Relaxed point defects in LaAu3Ge2 (C2/m)

Each is one defect in a periodic cell, named by the atoms that it adds and removes. Nearby atoms may have rearranged, and its site needn't be the most stable one. Unless it was free, the lattice is the bulk crystal's, which may come from another functional.

One La vacancy (Au27Ge18La8), relaxed in r2SCAN:
53
Lattice="8.4966 6.7414 0.0383 -16.9933 0 -0.0766 14.3869 0 9.8665" pbc="T T T"
La -8.497 2.356 -0.038
La 0 4.386 0
Au -11.471 0 0.529
Au -2.894 2.31 0.55
Au 5.602 4.431 0.588
Ge -14.017 0 0.935
Ge -5.42 2.228 0.943
Ge 3.076 4.513 0.981
Au -6.961 0 1.774
Au -6.929 4.669 1.84
Au 1.567 2.072 1.878
Ge -9.525 0 2.148
Ge -0.976 2.217 2.183
Ge 7.521 4.524 2.221
La -3.652 0 2.788
La 4.807 2.247 2.899
La -3.69 4.494 2.861
Au -0.582 0 3.337
Au -9.142 2.258 3.306
Au -0.646 4.484 3.344
Au -6.186 2.264 3.469
Au 2.311 4.477 3.507
Au 2.375 0 3.729
Ge -7.095 0 4.469
Ge 1.462 2.269 4.606
Ge 9.959 4.472 4.644
Au 7.193 0 4.933
Au -1.303 2.23 4.895
Au 7.193 4.511 4.933
Ge -4.068 2.269 5.184
Ge 4.428 4.472 5.222
Ge 4.489 0 5.321
Au -4.981 0 6.061
Au 3.579 2.264 6.321
Au 12.076 4.477 6.359
Au -2.024 0 6.453
Au 6.536 2.258 6.484
Au 15.033 4.484 6.522
La 1.084 4.494 6.929
La 1.046 0 7.002
La 9.58 2.247 6.968
Ge 6.919 0 7.642
Ge -1.63 2.217 7.607
Ge 6.866 4.524 7.645
Au 4.355 0 8.016
Au 12.82 2.072 7.989
Au 4.323 4.669 7.95
Ge 2.814 2.228 8.847
Ge 11.411 0 8.855
Ge 11.31 4.513 8.885
Au 0.288 2.31 9.24
Au 8.865 0 9.261
Au 8.785 4.431 9.278
